Relaxed surfaces of HfTaC2 (P63/mmc)

Miller indices refer to the conventional cell with roughly a = 3.2 Å, c = 10.7 Å. A slab's termination, or an adsorbate's site, needn't be the most stable one. Unless it was free, the lattice is the bulk crystal's, which may come from another functional.

A (10-10) slab (16 C, 8 Hf and 8 Ta atoms), relaxed in r2SCAN:
32
Lattice="3.1875 0 0 0 10.6612 0 0 0 26.9619" pbc="T T F"
Ta 1.594 7.996 7.841
C 0 6.617 8.367
C 0 9.375 8.367
Hf 1.594 5.358 9.405
Hf 1.594 10.634 9.405
C 0 1.341 10.235
C 0 3.99 10.235
Ta 0 7.996 10.297
Ta 1.594 2.665 11.081
C 1.594 6.643 11.185
C 1.594 9.349 11.185
Hf 0 0.013 12.13
Hf 0 5.317 12.13
C 1.594 1.369 13.006
C 1.594 3.962 13.006
Ta 1.594 7.996 13.004
Ta 0 2.665 13.958
C 0 6.699 13.956
C 0 9.293 13.956
Hf 1.594 5.344 14.832
Hf 1.594 10.648 14.832
C 0 1.312 15.777
C 0 4.018 15.777
Ta 0 7.996 15.881
Ta 1.594 2.665 16.665
C 1.594 6.671 16.726
C 1.594 9.321 16.726
Hf 0 0.028 17.557
Hf 0 5.303 17.557
C 1.594 1.286 18.595
C 1.594 4.044 18.595
Ta 0 2.665 19.12

A (10-12) slab (20 C, 10 Hf and 10 Ta atoms), relaxed in r2SCAN:
40
Lattice="3.1875 0 0 0 12.0059 0 0 0 27.684" pbc="T T F"
C 0 7.074 7.693
C 1.594 3.75 8.635
Ta 0 5.365 8.654
Hf 1.594 8.034 8.786
Hf 0 2.259 8.998
C 1.594 0.429 9.125
Ta 0 11.121 9.536
C 1.594 6.124 9.983
C 0 9.009 10.252
Ta 1.594 4.163 11.03
C 0 2.565 11.173
Hf 0 6.991 11.406
Hf 1.594 0.994 11.471
C 0 11.345 11.593
Ta 1.594 9.707 11.776
C 0 4.895 12.403
C 1.594 7.715 12.821
Ta 0 2.869 13.453
C 1.594 1.277 13.668
Hf 1.594 5.659 13.842
Hf 0 11.662 13.842
C 1.594 10.041 14.016
Ta 0 8.449 14.231
C 1.594 3.603 14.863
C 0 6.423 15.281
Ta 1.594 1.611 15.908
C 0 11.979 16.091
Hf 1.594 10.324 16.213
Hf 0 4.327 16.278
C 0 8.753 16.512
Ta 1.594 7.155 16.655
C 0 2.309 17.432
C 1.594 5.194 17.701
Ta 0 0.197 18.148
C 1.594 10.889 18.559
Hf 0 9.059 18.686
Hf 1.594 3.284 18.898
Ta 0 5.953 19.03
C 1.594 7.568 19.049
C 0 4.244 19.991

A (10-14) slab (24 C, 12 Hf and 12 Ta atoms), relaxed in r2SCAN:
48
Lattice="3.1875 0 0 0 15.3487 0 0 0 25.8653" pbc="T T F"
Ta 0 0.585 7.806
C 1.594 1.982 7.778
C 0 13.63 7.91
Hf 0 3.821 8.207
C 1.594 5.391 8.325
Hf 0 11.405 8.259
C 0 9.008 8.454
Ta 0 6.961 8.864
Ta 1.594 13.858 9.29
C 1.594 11.633 9.678
C 0 0.212 9.772
Hf 1.594 9.371 10.042
Hf 1.594 1.817 10.178
C 0 3.381 10.354
C 1.594 7.118 10.367
Ta 1.594 4.938 10.714
Ta 0 11.885 11.349
C 1.594 13.463 11.623
C 0 9.657 11.664
Hf 0 7.424 12.005
Hf 0 15.059 11.97
C 1.594 1.332 12.335
C 0 5.164 12.269
Ta 0 2.931 12.631
Ta 1.594 9.894 13.234
C 0 11.493 13.531
C 1.594 7.661 13.596
Hf 1.594 5.401 13.86
Hf 1.594 13.114 13.895
C 1.594 3.168 14.202
C 0 14.711 14.243
Ta 1.594 0.94 14.516
Ta 0 7.887 15.151
C 0 5.707 15.498
C 1.594 9.443 15.511
Hf 0 11.007 15.687
Hf 0 3.454 15.824
C 1.594 12.613 16.093
C 0 1.192 16.187
Ta 0 14.315 16.575
Ta 1.594 5.864 17.001
C 1.594 3.817 17.412
C 0 7.434 17.541
Hf 1.594 1.42 17.606
Hf 1.594 9.003 17.658
C 1.594 14.543 17.955
C 0 10.843 18.087
Ta 1.594 12.24 18.059

A (10-13) slab (40 C, 20 Hf and 20 Ta atoms), relaxed in r2SCAN:
80
Lattice="6.375 0 0 1.5937 13.4997 0 0 0 25.9001" pbc="T T F"
Hf 1.595 13.467 7.637
C 4.784 10.949 8.245
C 1.594 11.292 8.156
C 3.189 4.12 8.43
C 6.374 4.164 8.478
Ta 1.567 2.763 8.625
Ta 4.808 2.759 8.625
Hf 1.592 6.01 8.647
C 3.167 7.56 8.569
C 6.396 7.558 8.557
Hf 4.783 5.997 8.656
Ta 1.595 9.236 8.847
Ta 4.782 9.125 8.911
C 1.561 0.526 8.953
C 4.816 0.525 8.952
Hf 3.239 11.812 9.588
Hf 6.327 11.811 9.59
C 3.162 9.584 10.323
C 6.401 9.584 10.326
Ta 3.188 0.948 10.5
Ta 6.374 0.954 10.63
C 1.58 2.612 10.677
C 4.795 2.611 10.678
Hf 3.187 4.268 10.843
C 1.598 5.863 10.841
C 4.778 5.874 10.843
Hf 6.375 4.284 10.866
Ta 3.173 7.454 10.998
Ta 6.39 7.468 10.994
C 1.594 12.327 11.212
C 4.781 12.315 11.195
Hf 4.779 10.148 11.886
Hf 1.595 10.161 11.866
C 1.591 7.92 12.487
C 4.783 7.918 12.476
Ta 3.19 12.781 12.747
Ta 6.373 12.78 12.748
C 3.188 0.874 12.819
C 6.375 0.895 12.851
Hf 1.594 2.516 12.95
Hf 4.781 2.516 12.95
C 3.188 4.138 13.049
C 6.375 4.159 13.081
Ta 1.592 5.751 13.153
Ta 4.783 5.752 13.152
C 3.19 10.613 13.413
C 6.373 10.615 13.424
Hf 3.186 8.372 14.034
Hf 6.377 8.384 14.014
C 3.187 6.205 14.688
C 6.375 6.217 14.705
Ta 1.608 11.079 14.902
Ta 4.766 11.064 14.906
Hf 3.187 0.748 15.034
Hf 6.376 0.765 15.057
C 3.184 12.67 15.059
C 6.378 12.659 15.057
C 1.607 2.421 15.223
C 4.767 2.422 15.222
Ta 3.188 4.078 15.27
Ta 6.374 4.085 15.4
C 1.619 8.948 15.577
C 4.755 8.949 15.574
Hf 1.543 6.72 16.312
Hf 4.829 6.721 16.31
C 1.626 4.507 16.947
C 4.747 4.507 16.948
Ta 6.374 9.407 16.989
Ta 3.187 9.297 17.054
Hf 6.373 12.535 17.244
Ta 1.62 2.27 17.275
Ta 4.754 2.274 17.275
C 1.614 10.973 17.331
C 4.76 10.974 17.343
Hf 3.19 12.523 17.253
C 3.188 0.869 17.422
C 6.373 0.913 17.47
C 3.187 7.241 17.744
C 6.373 7.584 17.655
Hf 3.186 5.066 18.263

A (11-27) slab (40 C, 20 Hf and 20 Ta atoms), relaxed in r2SCAN with the first 30 atoms held:
80
Lattice="5.5209 0 0 2.7604 15.4312 0 0 0 25.8884" pbc="T T F"
C 6.441 9.887 10.926
Ta 1.84 7.829 11.079
C 6.441 5.77 11.231
Hf 5.521 3.683 11.354
C 4.601 1.595 11.476
Ta 6.441 14.968 11.629
C 7.361 12.91 11.782
Hf 2.76 10.822 11.904
C 3.681 8.735 12.027
Ta 4.601 6.676 12.18
C 3.681 4.618 12.332
Hf 2.76 2.531 12.455
C 1.84 0.443 12.577
Ta 3.681 13.816 12.73
C 4.601 11.757 12.883
Hf 5.521 9.67 13.005
C 6.441 7.583 13.128
Ta 1.84 5.524 13.281
C 0.92 3.466 13.433
Hf 5.521 1.378 13.556
C 7.361 14.722 13.679
Ta 6.441 12.664 13.831
C 7.361 10.605 13.984
Hf 2.76 8.518 14.107
C 3.681 6.431 14.229
Ta 4.601 4.372 14.382
C 3.681 2.314 14.535
Hf 2.76 0.226 14.657
C 4.601 13.57 14.78
Ta 3.681 11.512 14.932
Hf 2.952 15.425 7.601
C 3.772 13.387 7.69
C 3.514 9.399 7.9
Ta 4.458 11.415 7.978
Hf 2.634 7.317 8.135
C 1.722 5.035 8.181
C 1.891 0.968 8.341
Ta 0.988 3.13 8.494
C 6.331 12.039 8.663
Hf 5.511 14.305 8.731
C 6.398 8.092 8.954
Ta 7.333 10.158 8.995
C 4.674 3.757 9.214
Hf 5.569 6.016 9.249
Ta 3.682 1.868 9.494
C 7.415 15.24 9.464
Hf 2.722 13.167 9.743
Ta 4.615 8.958 9.912
C 3.635 11.107 9.858
C 3.668 6.937 10.012
Hf 2.796 4.872 10.23
C 1.861 2.765 10.366
Ta 0.921 0.698 10.544
C 4.601 14.065 10.677
Hf 5.506 11.994 10.878
C 4.599 9.457 15.067
Hf 5.531 7.325 15.153
C 6.458 5.253 15.403
Ta 1.874 3.251 15.525
C 0.891 1.103 15.6
Hf 2.719 14.465 15.765
C 7.361 12.409 15.988
C 1.858 8.266 16.137
Ta 6.414 10.4 16.062
Hf 2.802 6.15 16.43
Ta 4.613 2.084 16.491
C 3.705 4.095 16.486
C 3.578 0.194 16.814
Hf 5.464 13.337 16.763
Ta 3.658 9.174 17.002
C 4.636 11.257 17.04
C 4.65 7.313 17.344
Hf 5.612 4.961 17.417
Ta 1.712 0.788 17.514
C 0.792 2.798 17.535
C 3.766 14.324 17.803
Hf 2.879 12.038 17.866
Ta 6.497 8.025 18.037
C 2.032 10.019 18.085
C 1.653 6.242 18.324

A (10-15) slab (56 C, 28 Hf and 28 Ta atoms), relaxed in r2SCAN:
112
Lattice="3.1875 0 0 0 34.8804 0 0 0 26.8122" pbc="T T F"
Hf 0 3.675 7.596
C 1.594 5.077 7.891
C 1.594 26.156 8.323
C 1.594 30.699 8.259
C 0 13.172 8.43
Hf 1.594 28.475 8.421
Ta 1.594 32.892 8.419
C 0 8.59 8.504
Hf 0 10.923 8.549
Ta 1.594 24.147 8.456
C 0 34.286 8.542
Ta 0 15.385 8.581
C 0 22.847 8.58
Ta 0 6.551 8.694
C 1.594 16.77 8.71
Hf 1.594 1.119 9.132
Hf 0 18.472 9.352
C 0 2.697 9.54
C 1.594 20.01 9.618
Ta 0 30.725 9.741
Ta 1.594 13.209 9.872
C 0 23.799 9.908
C 0 28.485 9.85
C 1.594 10.987 9.987
Hf 0 26.255 10.001
Hf 1.594 8.74 10.139
Ta 0 21.437 10.14
Ta 1.594 4.213 10.184
C 1.594 6.458 10.161
C 1.594 32.316 10.362
C 0 14.82 10.522
Hf 0 33.85 10.92
Hf 1.594 16.345 11.097
C 1.594 0.513 11.254
C 0 17.883 11.471
Ta 1.594 28.539 11.523
C 1.594 26.24 11.579
Ta 0 2.019 11.75
Ta 0 11.048 11.668
C 1.594 21.643 11.74
Hf 1.594 23.955 11.683
C 0 4.262 11.756
Hf 0 6.545 11.838
C 0 8.803 11.768
Ta 1.594 19.4 11.949
C 0 30.053 11.972
C 1.594 12.56 12.127
Hf 1.594 31.596 12.482
Hf 0 14.089 12.648
C 0 33.152 13.012
C 1.594 15.67 13.185
Ta 0 26.311 13.16
Ta 1.594 8.837 13.346
C 0 24.028 13.259
C 1.594 2.071 13.376
Hf 1.594 4.333 13.406
C 1.594 6.594 13.436
Hf 0 21.773 13.406
Ta 1.594 34.708 13.466
C 0 19.517 13.553
C 1.594 27.876 13.627
Ta 0 17.234 13.652
C 0 10.394 13.8
Hf 0 29.457 14.164
Hf 1.594 11.95 14.33
C 1.594 30.985 14.685
C 0 13.492 14.841
Ta 1.594 24.146 14.863
Hf 0 2.12 14.974
C 0 34.743 15.045
C 0 4.403 15.056
Ta 0 6.646 15.062
Hf 1.594 19.591 15.13
C 1.594 21.902 15.072
Ta 0 32.497 15.144
C 1.594 17.306 15.233
Ta 1.594 15.007 15.29
C 0 25.662 15.342
C 1.594 8.152 15.559
Hf 1.594 27.201 15.715
Hf 0 9.695 15.892
C 0 28.726 16.291
C 1.594 11.229 16.451
Ta 1.594 4.452 16.628
C 1.594 2.207 16.651
Ta 0 22.108 16.672
Hf 1.594 34.806 16.673
Hf 0 17.291 16.811
C 1.594 32.559 16.825
C 0 19.746 16.904
Ta 1.594 30.337 16.94
C 0 15.061 16.962
Ta 0 12.821 17.071
C 1.594 23.536 17.195
C 0 5.968 17.272
Hf 0 25.074 17.46
Hf 1.594 7.546 17.681
Ta 0 2.114 18.118
C 1.594 26.776 18.102
C 0 20.699 18.232
Ta 0 28.16 18.231
C 0 0.075 18.308
C 0 9.26 18.271
Hf 0 32.623 18.264
Ta 1.594 10.654 18.394
Hf 1.594 15.071 18.391
Ta 1.594 19.399 18.356
C 0 30.373 18.382
C 1.594 17.39 18.49
C 1.594 12.846 18.553
C 1.594 3.589 18.921
Hf 0 4.99 19.217

A (10-13) slab (20 C, 10 Hf and 10 Ta atoms), relaxed in r2SCAN with the first 15 atoms held:
40
Lattice="3.1875 0 0 1.5937 13.4997 0 0 0 25.2771" pbc="T T F"
C 3.187 7.231 10.614
Hf 3.187 5.033 11.237
C 3.187 2.835 11.86
Ta 1.594 7.702 12.145
C 3.187 9.303 12.223
Hf 1.594 10.936 12.327
C 3.187 12.569 12.431
Ta 3.187 0.67 12.509
C 1.594 5.537 12.794
Hf 1.594 3.339 13.417
C 1.594 1.142 14.04
Ta 3.187 6.009 14.325
C 1.594 7.609 14.403
Hf 3.187 9.243 14.507
C 1.594 10.876 14.611
C 3.188 5.855 7.592
C 1.594 2.408 7.942
C 3.187 12.507 7.862
Hf 3.187 0.871 8.03
Ta 1.594 11.136 8.072
Ta 3.188 4.009 8.252
C 1.594 9.037 8.528
Hf 1.594 6.672 8.781
C 1.594 4.472 9.693
Ta 3.187 9.267 9.915
C 1.594 11.083 10.092
C 3.187 0.778 10.214
Hf 3.187 12.708 10.245
Ta 1.594 2.362 10.382
Ta 3.188 12.502 14.723
C 3.188 3.864 14.971
Hf 3.188 1.678 15.553
C 1.594 13.013 16.311
Ta 1.594 4.249 16.439
Hf 1.594 7.435 16.62
C 3.188 5.851 16.742
Ta 1.594 10.697 16.736
C 3.188 9.297 16.848
C 1.594 2.217 17.103
Hf 1.594 0.085 17.634

A (11-27) slab (40 C, 20 Hf and 20 Ta atoms), relaxed in r2SCAN with the first 30 atoms held:
80
Lattice="5.5209 0 0 2.7604 15.4312 0 0 0 25.8582" pbc="T T F"
C 7.361 10.605 10.956
Hf 2.76 8.518 11.079
C 3.681 6.431 11.201
Ta 4.601 4.372 11.354
C 3.681 2.314 11.507
Hf 2.76 0.226 11.629
C 4.601 13.57 11.752
Ta 3.681 11.512 11.904
C 4.601 9.453 12.057
Hf 5.521 7.366 12.18
C 6.441 5.278 12.302
Ta 1.84 3.22 12.455
C 0.92 1.161 12.608
Hf 2.76 14.505 12.73
C 7.361 12.418 12.853
Ta 6.441 10.359 13.005
C 1.84 8.301 13.158
Hf 2.76 6.213 13.281
C 3.681 4.126 13.403
Ta 4.601 2.068 13.556
C 3.681 0.009 13.709
Hf 5.521 13.353 13.831
C 4.601 11.266 13.954
Ta 3.681 9.207 14.107
C 4.601 7.149 14.259
Hf 5.521 5.061 14.382
C 0.92 2.974 14.504
Ta 1.84 0.915 14.657
C 3.681 14.288 14.81
Hf 2.76 12.201 14.932
C 4.799 14.147 7.613
Ta 0.951 0.501 7.803
C 6.519 9.848 7.934
Hf 5.639 12.108 7.885
C 6.288 5.925 8.169
Ta 1.707 7.947 8.225
C 4.666 1.474 8.353
Hf 5.501 3.882 8.4
C 7.377 12.891 8.715
Ta 6.473 14.989 8.729
C 3.578 8.561 8.916
Hf 2.699 10.825 8.98
C 3.675 4.641 9.206
Ta 4.605 6.698 9.268
Hf 2.835 2.61 9.473
C 1.874 0.509 9.581
Ta 3.61 13.771 9.64
C 4.592 11.76 9.753
Hf 5.475 9.709 9.976
C 6.405 7.635 10.132
Ta 1.884 5.504 10.207
C 0.939 3.489 10.328
Hf 5.544 1.435 10.596
C 7.348 14.718 10.68
Ta 6.423 12.658 10.847
C 1.837 10.109 15.073
Ta 6.421 8.038 15.16
C 1.817 6 15.416
Hf 2.805 3.905 15.541
C 3.661 1.807 15.709
Ta 7.379 15.214 15.808
C 6.408 13.086 15.886
Hf 5.481 11.023 16.031
C 4.608 8.958 16.238
C 4.69 4.783 16.407
Hf 5.562 2.719 16.478
Ta 3.693 6.914 16.505
C 0.885 0.633 16.774
Ta 4.591 14.027 16.754
Hf 2.726 9.906 17.028
C 3.577 12.152 17.091
Ta 6.371 5.571 17.324
C 1.901 7.821 17.305
Hf 2.628 1.442 17.602
C 1.701 3.677 17.58
Ta 7.229 12.792 17.787
C 6.246 14.794 17.854
Hf 5.704 8.652 18.127
C 6.528 10.891 18.064
C 4.79 6.753 18.204
